Relaxed structures: amorphous SiO2/HfO2 with an oxide layer of 75% Y and 25% Ag

Each slab has the added oxide between SiO2 below and HfO2 above. Learned potentials melted, quenched and relaxed it. DFT then relaxed only its middle, for up to 12 steps.

A slab (Ag2Hf24O106Si24Y6), relaxed in r2SCAN:
162
Lattice="10.5 0 0 0 10.5 0 0 0 29" pbc="T T F"
O 3.106 8.949 5.198
O 0.48 10.253 5.227
O 5.95 8.423 5.349
O 4.925 0.256 5.678
O 8.492 9.428 5.785
O 8.967 1.576 5.927
Si 4.584 9.181 5.875
Si 1.683 9.349 5.921
O 7.892 6.78 6.024
Si 9.61 0.079 6.105
Si 7.364 8.308 6.193
O 0.907 7.991 6.314
O 6.48 2.259 6.441
O 8.209 4.13 6.617
O 10.202 5.732 6.736
Si 8.014 2.541 6.849
Si 5.309 1.259 6.882
Si 8.597 5.654 6.968
O 2.145 10.183 7.233
O 3.987 2.076 7.251
Si 0.682 6.831 7.392
O 4.511 8.769 7.47
O 10.131 0.107 7.662
O 2.105 6.207 7.764
O 7.072 8.589 7.776
O 5.833 0.377 8.145
Si 1.116 0.447 8.226
O 1.533 2.036 8.211
O 8.243 2.182 8.421
Si 3.064 2.583 8.449
Si 5.747 9.278 8.415
O 3.358 4.165 8.517
O 8.265 6.064 8.518
O 0.012 7.313 8.797
Si 2.675 5.5 9.084
Si 9.131 6.953 9.561
O 1.074 0.062 9.806
O 6.222 2.538 9.75
Si 7.726 2.013 9.897
O 3.638 2.116 9.914
O 3.343 6.591 10.049
O 5.941 9.096 10.028
O 1.547 4.756 10.121
O 8.49 8.309 10.173
O 7.938 0.451 10.362
O 9.402 5.906 10.75
Si 7.472 9.447 10.707
Si 5.003 2.308 10.808
O 8.641 3.054 10.751
O 1.607 8.401 10.983
Si 1.386 9.997 11.313
Si 8.954 4.487 11.433
Si 2.629 7.239 11.396
O 5.362 1.016 11.628
O 5.198 3.651 11.734
Si 1.373 4.594 11.752
O 2.709 0.036 11.985
O 10.346 4.204 12.236
O 7.604 4.943 12.179
O 1.634 6.193 12.215
Y 4.608 9.652 12.165
O 7.149 9.219 12.262
O 3.842 7.557 12.363
O 0.153 10.118 12.409
O 2.401 3.844 12.689
Si 6.343 4.114 12.812
Ag 10.124 7.169 13.318
O 6.985 2.981 13.773
O 5.514 5.07 13.813
Y 3.412 5.448 13.872
Si 7.312 9.496 13.92
O 8.646 10.44 14.04
Si 10.324 10.353 14.025
O 5.689 9.957 14.055
Ag 9.035 2.487 14.304
O 7.611 8.061 14.558
O 0.438 1.22 14.68
O 2.626 7.083 14.919
O 0.275 9.066 14.925
O 4.616 1.763 15.095
Si 5.114 0.256 15.469
Y 5.719 3.631 15.562
O 10.048 6.416 15.695
Y 2.414 1.994 15.819
O 3.531 4.24 15.778
Hf 1.243 7.542 16.043
O 3.672 10.189 15.987
O 6.575 0.035 16.122
O 7.044 5.35 16.199
Hf 8.19 6.971 16.155
O 8.411 8.602 17.437
O 1.709 3.413 17.522
O 1.71 6.157 17.631
O 1.716 8.74 17.593
O 1.798 0.867 17.67
O 5.275 3.538 17.747
O 8.488 3.535 17.803
O 8.534 0.784 17.925
O 5.139 8.805 17.88
Y 10.344 10.108 17.942
O 5.056 0.847 17.979
Hf 3.422 4.743 17.973
Y 10.373 4.721 18.009
O 5.083 6.023 17.97
O 8.579 6.133 18.025
Hf 3.452 9.98 18.142
Hf 6.828 10.087 18.129
Hf 6.904 4.799 18.306
Hf 1.631 2.14 19.351
Hf 5.145 2.201 19.437
Hf 8.627 2.183 19.376
Hf 1.622 7.365 19.404
Hf 5.109 7.437 19.396
O 10.362 8.538 19.427
O 10.427 3.243 19.547
O 3.379 3.326 19.45
Hf 8.637 7.511 19.479
O 3.315 8.54 19.61
O 6.933 8.593 19.609
O 6.865 3.326 19.738
O 3.315 0.764 19.838
O 6.834 0.796 19.846
O 10.461 0.776 19.792
O 3.261 5.989 19.776
O 10.464 6.041 19.843
O 6.859 6.077 19.895
O 1.619 1.928 21.508
O 5.12 1.927 21.511
O 8.621 1.928 21.511
O 1.622 7.179 21.517
O 5.121 7.175 21.514
O 8.624 7.179 21.514
O 5.123 4.649 21.708
O 1.624 4.652 21.706
O 8.624 4.652 21.711
O 1.624 9.9 21.709
O 5.124 9.899 21.706
O 8.622 9.9 21.708
Hf 3.374 0.513 21.991
Hf 6.874 0.515 21.994
Hf 10.372 0.515 21.992
Hf 3.374 5.766 21.996
Hf 6.873 5.764 21.996
Hf 10.373 5.767 21.998
Hf 1.623 3.177 23.093
Hf 5.122 3.177 23.097
Hf 8.623 3.177 23.097
Hf 1.622 8.429 23.101
Hf 5.123 8.428 23.098
Hf 8.622 8.428 23.098
O 3.373 1.881 23.462
O 6.874 1.881 23.468
O 10.373 1.882 23.464
O 3.373 4.323 23.521
O 6.872 4.322 23.523
O 10.376 4.322 23.521
O 3.374 7.132 23.47
O 6.873 7.132 23.467
O 10.372 7.133 23.472
O 3.374 9.574 23.522
O 6.871 9.573 23.522
O 10.372 9.576 23.521

A slab (Ag2Hf24O106Si24Y6), relaxed in r2SCAN:
162
Lattice="10.5 0 0 0 10.5 0 0 0 29" pbc="T T F"
O 5.563 3.87 5.234
O 8.309 4.967 5.248
O 2.836 3.386 5.468
O 0.028 6.51 5.508
O 0.514 9.245 5.624
O 0.252 3.848 5.732
O 1.137 1.319 5.926
Si 7.028 4.199 5.936
Si 9.777 5.136 5.97
O 6.629 0.207 6.128
O 9.182 0.542 6.147
O 7.637 2.713 6.144
Si 4.324 3.213 6.11
O 4.456 1.588 6.239
Si 1.472 2.885 6.205
Si 0.607 7.782 6.338
O 4.326 9.26 6.287
Si 0.201 0.11 6.459
Si 7.81 1.194 6.644
Si 5.103 0.162 6.68
O 2.194 7.564 6.656
O 6.644 5.121 7.231
Si 3.623 8.075 7.227
O 4.559 6.758 7.44
O 4.365 4.037 7.533
O 9.522 5.233 7.557
O 10.154 7.907 7.661
O 1.792 2.909 7.796
Si 5.218 5.362 7.999
O 0.399 10.289 8.08
O 7.838 1.337 8.246
O 5.194 0.178 8.288
O 3.38 8.829 8.652
Si 10.381 8.952 8.893
Si 9.423 4.727 9.069
Si 1.665 3.624 9.307
O 9.035 3.188 9.368
O 8.848 9.018 9.428
Si 4.676 9.65 9.399
O 0.493 4.758 9.483
O 5.655 5.296 9.544
Si 8.015 1.987 9.686
O 8.368 5.658 9.869
O 6.245 9.346 9.89
O 2.897 4.468 10.014
O 0.782 8.423 10.099
O 1.287 2.453 10.405
Si 7.773 9.706 10.394
O 6.737 2.534 10.496
O 8.422 0.702 10.594
Si 6.871 5.651 10.566
O 3.895 10.045 10.745
O 6.461 7.128 11.038
Si 2.834 5.184 11.516
O 2.014 6.589 11.469
Si 0.948 7.806 11.602
Si 0.94 2.827 11.947
O 7.78 9.132 11.921
O 7.089 4.859 11.952
O 5.854 0.59 12.068
Si 6.389 2.115 12.061
Si 4.59 10.147 12.209
O 9.988 3.388 12.325
O 4.194 5.543 12.253
O 10.145 7.191 12.333
Si 6.634 8.041 12.345
O 2.029 3.996 12.448
O 1.438 9.16 12.446
O 5.167 3.013 12.515
O 5.21 8.736 12.732
O 1.131 1.471 12.931
O 7.578 2.08 13.139
O 3.446 0.207 13.192
Y 9.006 5.405 13.158
Si 1.851 10.47 13.319
Hf 5.505 4.67 13.512
O 7.272 7.238 13.566
Ag 9.422 8.861 13.733
Y 9.291 2.229 14.275
O 7.308 4.763 14.534
O 4.237 3.729 14.782
O 1.487 10.264 14.85
O 10.443 4.091 14.912
Y 2.175 3.683 14.99
O 9.384 0.081 15.079
O 2.034 5.82 15.14
O 5.139 6.355 15.059
O 9.211 6.478 15.216
Hf 7.15 6.557 15.601
Hf 3.508 7.006 15.957
Y 7.483 0.193 16.114
O 8.021 2.323 16.183
Hf 0.221 5.732 16.211
O 4 8.867 16.238
Hf 0.432 9.61 16.415
O 0.875 7.696 16.547
O 7.418 8.439 16.471
Ag 4.889 3.429 16.654
O 1.889 4.113 17.213
O 6.935 5.513 17.282
O 1.792 10.321 17.583
Hf 7.792 3.627 17.679
O 9.56 4.779 17.679
O 9.223 10.21 17.703
O 4.021 6.814 17.834
O 6.042 10.371 17.829
Hf 4.657 8.852 18.125
O 5.89 3.357 18.416
Hf 7.865 8.685 18.488
O 9.293 7.443 18.85
O 8.065 2.129 19.024
O 6.149 7.812 18.99
O 3.462 1.991 19.096
Hf 2.202 3.645 19.114
Y 5.572 5.607 19.182
O 0.74 1.992 19.306
Hf 2.163 0.456 19.409
Y 5.742 1.414 19.437
Hf 9.501 0.831 19.522
Hf 9.441 5.651 19.544
O 3.943 9.847 19.733
O 3.81 4.578 19.919
O 7.685 4.796 19.85
O 0.64 4.7 19.968
O 0.473 9.95 20.002
O 7.772 10.051 19.96
O 2.297 0.691 21.593
O 5.802 0.688 21.593
O 9.301 0.692 21.594
O 2.306 5.941 21.607
O 5.805 5.94 21.607
O 9.308 5.946 21.613
O 2.301 3.414 21.798
O 5.804 3.413 21.795
O 9.304 3.418 21.801
O 2.306 8.661 21.79
O 5.804 8.659 21.791
O 9.305 8.664 21.799
Hf 0.554 4.532 22.094
Hf 4.054 4.529 22.087
Hf 7.554 4.532 22.092
Hf 0.556 9.78 22.075
Hf 4.055 9.778 22.073
Hf 7.553 9.777 22.077
Hf 2.301 1.939 23.181
Hf 5.802 1.939 23.18
Hf 9.301 1.939 23.183
Hf 2.307 7.195 23.188
Hf 5.805 7.193 23.189
Hf 9.307 7.196 23.195
O 4.052 0.646 23.545
O 7.551 0.645 23.549
O 0.549 0.644 23.55
O 0.552 3.086 23.616
O 4.052 3.087 23.61
O 7.551 3.087 23.614
O 0.562 5.899 23.57
O 4.057 5.898 23.561
O 7.555 5.898 23.567
O 0.559 8.342 23.609
O 4.056 8.343 23.609
O 7.553 8.341 23.61

A slab (Ag2Hf24O106Si24Y6), relaxed in r2SCAN:
162
Lattice="10.5 0 0 0 10.5 0 0 0 29" pbc="T T F"
O 8.124 0.929 5.179
O 7.974 6.078 5.323
O 9.106 3.44 5.38
O 7.489 8.835 5.396
O 5.513 0.102 5.492
O 0.269 1.223 5.451
Si 9.298 1.867 5.817
Si 7.098 10.354 5.841
O 2.879 0.58 5.991
O 4.642 2.486 6.084
Si 8.251 4.642 6.102
O 5.643 7.14 6.116
Si 7.268 7.373 6.077
O 6.774 4.021 6.301
O 4.247 4.987 6.338
O 1.047 9.253 6.256
Si 1.318 0.357 6.372
Si 4.408 0.924 6.376
O 2.831 7.26 6.435
Si 5.257 3.793 6.77
Si 4.265 6.544 6.759
Si 1.547 7.996 7.162
O 9.171 1.807 7.437
O 0.276 7.023 7.445
O 7.22 0.104 7.453
O 9.016 5.047 7.491
O 8.074 7.434 7.51
O 1.049 0.831 7.909
O 4.71 0.629 7.966
Si 9.333 6.546 8.065
O 5.75 8.758 8.269
O 5.366 3.629 8.383
O 4.401 6.579 8.381
Si 6.03 10.327 8.507
Si 10.263 1.562 8.59
O 2.059 8.61 8.57
O 2.837 3.448 8.943
O 0.179 3.076 8.989
Si 5.39 7.489 9.318
Si 4.33 3.459 9.602
O 9.695 6.389 9.674
O 6.698 6.623 9.705
Si 1.496 3.403 9.815
O 9.557 0.862 9.872
O 6.463 0.317 9.965
Si 1.607 8.791 10.105
O 4.601 2.093 10.443
O 0.009 9.089 10.359
O 1.294 4.847 10.499
O 4.621 4.692 10.61
Si 0.43 6.199 10.728
O 4.549 7.799 10.667
O 1.741 2.145 10.774
O 7.109 2.842 10.813
O 1.68 7.289 10.773
Si 6.112 1.597 10.918
Y 6.926 4.958 10.944
O 2.419 9.997 10.852
Si 9.75 10.329 11.101
Si 1.901 0.825 11.642
Y 3.913 6.216 11.943
O 0.368 0.468 12.137
O 8.511 9.97 12.076
O 10.31 6.136 12.216
O 5.952 1.027 12.425
O 5.98 5.61 12.802
O 2.549 1.29 13.029
O 0.326 3.715 13.029
O 2.253 5.619 13.344
Si 0.643 5.253 13.352
O 4.649 3.498 13.479
Hf 4.523 1.474 13.675
Si 8.447 10.05 13.744
Y 0.552 1.998 14.14
Si 5.722 4.577 14.082
O 9.112 0.975 14.15
O 9.145 8.728 14.365
O 7.133 3.937 14.634
O 4.094 10.232 14.597
O 7.119 10.094 14.748
O 0.244 5.644 14.868
O 4.788 5.405 15.146
Ag 0.754 7.997 15.294
O 5.428 1.791 15.42
Y 7.655 1.937 15.548
Y 2.615 5.128 15.635
O 1.748 3.028 15.749
O 7.103 6.478 15.69
O 9.702 2.973 15.87
Hf 7.869 8.31 15.99
Y 8.793 5.133 16.059
Hf 5.17 10.317 16.193
O 3.196 7.024 16.511
O 5.869 8.484 16.544
O 9.351 7.161 16.78
Si 0.535 3.016 16.9
Hf 5.355 6.502 16.913
O 0.949 9.044 17.336
O 6.625 0.916 17.398
O 0.567 4.534 17.546
O 8.372 9.402 17.64
O 7.63 4.001 17.691
O 4.628 4.558 17.674
O 3.857 9.943 17.665
O 0.524 1.755 17.81
Hf 2.628 8.261 18.102
Hf 6.079 2.735 18.373
O 6.661 6.426 18.45
Hf 9.965 8.221 18.436
O 4.146 7.013 18.851
O 4.378 1.964 19.047
O 1.236 7.066 18.983
Hf 7.686 10.494 19.324
O 9.334 6.507 19.401
O 7.398 1.896 19.542
Hf 0.557 5.244 19.519
Hf 4.19 5.204 19.52
Hf 7.796 5.204 19.477
Hf 4.194 0.11 19.574
Ag 0.698 0.99 19.69
O 2.633 9.389 19.937
O 5.952 9.676 19.899
O 9.494 4.073 20.036
O 5.963 4.188 20.003
O 2.411 4.417 19.953
O 9.356 9.446 19.984
O 0.71 0.151 21.666
O 4.209 0.158 21.662
O 7.71 0.158 21.664
O 0.713 5.401 21.669
O 4.21 5.409 21.667
O 7.709 5.41 21.669
O 0.712 2.875 21.86
O 4.211 2.883 21.863
O 7.714 2.884 21.857
O 0.71 8.125 21.851
O 4.211 8.132 21.864
O 7.709 8.132 21.863
Hf 5.962 4.001 22.148
Hf 2.459 9.245 22.144
Hf 5.96 9.249 22.149
Hf 9.461 9.247 22.145
Hf 2.46 3.997 22.152
Hf 9.464 3.999 22.151
Hf 4.209 1.41 23.248
Hf 7.711 1.414 23.247
Hf 0.71 6.662 23.249
Hf 0.71 1.407 23.25
Hf 4.21 6.66 23.253
Hf 7.71 6.664 23.254
O 2.459 0.115 23.616
O 5.957 0.12 23.619
O 9.459 0.117 23.617
O 2.463 5.368 23.623
O 5.958 5.37 23.622
O 9.461 5.37 23.622
O 2.458 2.557 23.68
O 5.963 2.561 23.672
O 9.461 2.56 23.677
O 2.455 7.81 23.675
O 5.961 7.812 23.681
O 9.464 7.812 23.673

A slab (Ag2Hf24O106Si24Y6), relaxed in r2SCAN:
162
Lattice="10.5 0 0 0 10.5 0 0 0 29" pbc="T T F"
O 7.371 4.934 5.316
O 4.651 5.591 5.288
O 2.756 3.813 5.524
O 6.246 7.569 5.503
O 1.428 1.684 5.563
O 9.384 2.866 5.558
O 9.777 0.232 5.827
Si 6.162 5.963 5.805
O 4.251 1.66 5.99
Si 10.389 1.69 6.131
Si 8.045 3.649 6.144
Si 3.29 5.213 6.107
O 2.093 6.323 6.119
O 6.211 10.37 6.129
Si 2.782 2.344 6.212
O 6.855 2.518 6.168
O 8.3 8.687 6.276
Si 6.706 8.83 6.449
O 0.492 8.458 6.466
Si 5.757 1.38 6.603
Si 9.676 9.382 6.711
Si 1.117 7.121 7.157
O 6.214 5.723 7.41
O 8.59 4.231 7.584
O 3.717 4.89 7.637
O 10.267 6.33 7.643
O 10.495 1.789 7.763
O 2.528 2.356 7.831
O 6.161 8.542 7.945
O 5.701 1.542 8.216
O 9.468 9.701 8.282
O 0.676 4.146 8.448
Si 9.78 4.975 8.409
Si 5.046 5.304 8.442
O 2.06 7.514 8.429
Si 1.121 2.605 8.605
O 5.278 3.903 9.301
O 5.312 6.556 9.467
Si 6.295 7.891 9.469
Si 5.299 2.296 9.597
O 7.941 7.916 9.647
Ag 8.796 2.664 9.741
Si 9.18 8.986 9.708
O 2.281 9.945 9.716
Si 1.733 8.391 9.774
O 9.215 5.063 9.885
O 1.323 1.957 10.045
O 0.128 8.328 10.105
O 3.955 1.582 10.216
Si 2.496 0.885 10.482
O 6.548 2.039 10.645
O 8.833 10.221 10.708
O 2.536 7.548 10.845
O 5.719 8.597 10.855
Ag 10.484 5.72 11.455
O 3.823 5.247 11.74
O 2.176 0.684 12.04
O 8.596 2.965 12.129
Si 2.933 6.572 12.06
Si 7.139 2.206 12.182
Si 5.532 8.004 12.395
Si 8.73 10.125 12.353
O 6.423 6.623 12.551
O 8.497 8.599 12.73
O 7.521 0.712 12.757
O 10.175 0.089 12.944
O 6.117 3.203 12.935
O 1.613 6.264 12.909
O 4.032 7.494 12.851
O 0.524 2.528 13.104
Si 1.019 0.958 13.172
Hf 5.215 4.959 13.152
Si 9.583 3.301 13.435
O 5.765 9.085 13.572
O 9.733 4.894 13.664
Y 8.114 7.187 14.241
O 1.817 0.555 14.526
O 3.697 4.452 14.456
O 8.911 2.655 14.752
Y 1.089 5.59 14.93
O 5.952 5.829 14.953
O 5.178 1.459 15.175
O 7.821 9.187 15.323
Hf 5.852 10.13 15.284
O 10 7.087 15.48
Y 3.026 2.285 15.568
O 1.09 3.451 15.704
O 2.843 6.95 15.729
Hf 4.301 5.633 16.024
Y 2.357 9.309 16.073
O 9.685 0.569 16.428
Hf 9.975 2.552 16.494
O 4.477 9.581 16.594
Si 8.458 10.039 16.583
O 7.081 0.412 16.854
Y 6.397 2.482 16.894
O 4.237 3.629 16.881
O 2.173 0.888 17.162
O 8.418 3.505 17.332
Hf 10.095 7.225 17.503
O 0.926 5.652 17.576
O 1.119 8.659 17.644
O 8.794 8.962 17.709
O 4.856 5.641 17.942
O 8.351 6.318 17.946
O 4.881 1.597 18.282
O 0.322 2.862 18.396
O 5.881 8.336 18.632
O 6.44 3.508 18.93
Hf 4.471 3.692 18.935
Hf 4.859 10.196 18.882
Hf 1.553 1.323 18.987
Hf 8.082 4.726 19.021
Hf 1.239 4.547 19.18
O 3.281 8.279 19.281
O 2.637 2.997 19.369
Hf 4.742 6.944 19.404
O 10.156 7.708 19.56
Y 7.879 8.397 19.615
O 0.182 0.007 19.713
Hf 1.304 8.743 19.683
O 3.024 0.172 19.848
O 3.144 5.407 19.823
O 9.949 4.981 19.902
O 6.613 5.926 19.931
O 6.559 10.369 19.898
O 1.337 1.706 21.497
O 4.832 1.704 21.491
O 8.341 1.707 21.489
O 1.338 6.954 21.493
O 4.835 6.955 21.493
O 8.339 6.958 21.491
O 1.336 4.432 21.687
O 4.833 4.434 21.682
O 8.335 4.436 21.683
O 1.338 9.681 21.685
O 4.834 9.683 21.689
O 8.338 9.687 21.685
Hf 3.085 0.302 21.982
Hf 6.586 0.301 21.976
Hf 10.089 0.303 21.978
Hf 3.084 5.553 21.978
Hf 6.584 5.553 21.976
Hf 10.085 5.552 21.976
Hf 1.335 2.968 23.078
Hf 4.834 2.967 23.072
Hf 8.335 2.966 23.071
Hf 1.336 8.217 23.076
Hf 4.835 8.216 23.077
Hf 8.337 8.219 23.073
O 6.586 1.677 23.442
O 10.086 1.678 23.448
O 3.085 6.928 23.448
O 6.587 6.928 23.445
O 10.086 6.929 23.445
O 3.087 1.679 23.451
O 3.085 4.12 23.504
O 6.582 4.117 23.498
O 10.083 4.119 23.502
O 3.084 9.369 23.509
O 6.586 9.368 23.502
O 10.086 9.37 23.503

A slab (Ag2Hf24O106Si24Y6), relaxed in r2SCAN:
162
Lattice="10.5 0 0 0 10.5 0 0 0 29" pbc="T T F"
O 0.847 8.879 5.112
O 0.932 1.259 5.327
O 0.265 6.257 5.439
O 2.784 7.264 5.454
Si 1.23 7.497 5.882
O 1.045 3.868 6.032
Si 0.783 10.255 5.963
O 8.918 4.305 6.101
O 5.348 8.243 6.064
O 4.71 5.647 6.192
Si 10.377 4.962 6.345
Si 4.135 7.156 6.311
Si 1.398 2.364 6.456
O 9.794 10.191 6.559
O 8.168 1.87 6.682
O 4.761 0.127 6.848
O 2.973 2.084 6.758
O 6.418 3.913 6.879
O 2.071 10.156 6.981
Si 7.937 3.423 7.056
Si 5.804 9.42 7.132
O 7.31 9.97 7.064
Si 8.584 0.428 7.306
Si 3.33 0.616 7.387
Si 5.347 4.935 7.507
O 1.03 7.616 7.511
O 0.608 2.029 7.837
O 10.328 5.417 7.908
O 3.703 7.353 7.87
O 4.253 4.157 8.416
O 5.888 6.121 8.529
O 8.192 3.64 8.629
O 5.713 8.797 8.636
Si 0.256 6.779 8.676
O 9.165 0.664 8.828
Si 4.938 7.411 8.926
O 3.46 0.611 8.995
Si 10.394 1.675 9.231
O 9.585 7.674 9.285
O 1.099 6.165 9.934
Si 4 3.697 9.987
O 0.961 0.777 10.138
O 10.053 2.975 10.127
Si 8.676 3.926 10.155
Si 2.608 0.994 10.272
O 2.797 2.584 10.334
O 4.256 7.816 10.374
O 5.364 3.097 10.537
O 8.844 5.513 10.532
O 3.328 5.02 10.645
Si 8.944 7.156 10.728
O 7.544 7.983 10.686
Ag 10.444 9.568 11.083
Si 1.891 5.525 11.211
O 3.12 10.351 11.294
Si 4.217 9.108 11.403
O 7.934 3.323 11.459
O 5.698 9.746 11.46
O 9.857 7.679 11.958
Si 7.012 8.858 11.968
O 1.22 4.374 12.202
O 2.167 6.802 12.169
Y 6.088 2.461 12.419
O 7.95 10.104 12.436
O 3.968 3.302 12.91
O 3.869 8.559 12.862
O 6.834 7.807 13.116
O 4.481 6.014 13.238
Si 3.294 7.134 13.306
Y 9.263 3.384 13.361
O 7.855 1.737 13.798
Si 4.539 4.497 13.836
Hf 2.024 3.508 13.945
Si 8.111 0.12 14.028
O 6.095 4.178 13.985
O 2.135 1.589 14.148
Y 0.518 8.504 14.094
O 8.664 5.031 14.319
O 9.614 10.21 14.415
Y 6.865 6.316 14.579
O 2.434 7.263 14.63
O 4.224 0.053 14.921
O 0.335 3.795 14.876
O 3.418 4.517 15.029
O 7.05 10.006 15.11
Si 2.762 0.594 15.28
O 10.128 7.188 15.287
O 5.225 7.544 15.488
O 1.66 9.908 15.523
Hf 9.878 5.431 16.01
Hf 5.354 9.375 16.16
O 7.944 6.234 16.506
Y 3.291 6.566 16.595
Ag 9.004 9.717 16.724
O 2.861 1.265 16.784
O 1.36 5.452 16.887
O 3.446 8.738 17.261
O 5.072 5.526 17.414
Hf 1.613 9.943 17.641
O 5.48 0.859 17.657
O 0.33 0.976 17.699
O 0.342 8.406 17.78
O 6.078 8.482 17.889
O 9.772 4.683 17.977
Hf 6.771 6.597 18.057
Hf 3.796 1.621 18.582
O 2.996 3.51 18.749
Hf 1.373 4.871 18.782
O 6.859 4.687 18.938
O 8.385 10.434 18.876
O 3.014 6.1 18.952
Hf 6.741 1.034 19.213
O 2.899 10.483 19.166
Hf 4.69 4.768 19.265
O 8.361 6.79 19.308
Hf 9.93 1.273 19.393
O 8.239 2.504 19.439
Y 4.321 8.49 19.355
Hf 9.863 8.092 19.468
Hf 8.692 4.499 19.594
O 5.342 2.689 19.691
O 0.305 3.175 19.889
O 0.429 6.435 19.92
O 5.489 6.591 19.92
O 0.286 9.948 19.962
O 5.679 10.096 20.032
O 4.313 1.252 21.576
O 9.56 1.25 21.572
O 4.308 4.744 21.578
O 9.558 4.744 21.579
O 4.312 8.243 21.579
O 9.56 8.241 21.578
O 1.586 1.247 21.773
O 6.837 1.245 21.768
O 1.583 4.746 21.781
O 6.835 4.744 21.775
O 1.586 8.243 21.776
O 6.836 8.244 21.773
Hf 0.471 2.995 22.065
Hf 5.72 2.994 22.061
Hf 0.471 6.495 22.068
Hf 5.721 6.493 22.062
Hf 0.474 9.995 22.059
Hf 5.724 9.995 22.061
Hf 3.058 1.246 23.16
Hf 8.308 1.246 23.156
Hf 3.057 4.744 23.165
Hf 8.306 4.743 23.163
Hf 3.057 8.243 23.163
Hf 8.306 8.243 23.16
O 4.349 2.994 23.534
O 9.6 2.994 23.536
O 4.348 6.494 23.533
O 9.598 6.495 23.538
O 4.351 9.997 23.531
O 9.6 9.997 23.526
O 1.908 2.993 23.592
O 7.158 2.993 23.586
O 1.908 6.497 23.596
O 7.158 6.495 23.588
O 1.911 9.996 23.586
O 7.161 9.997 23.586
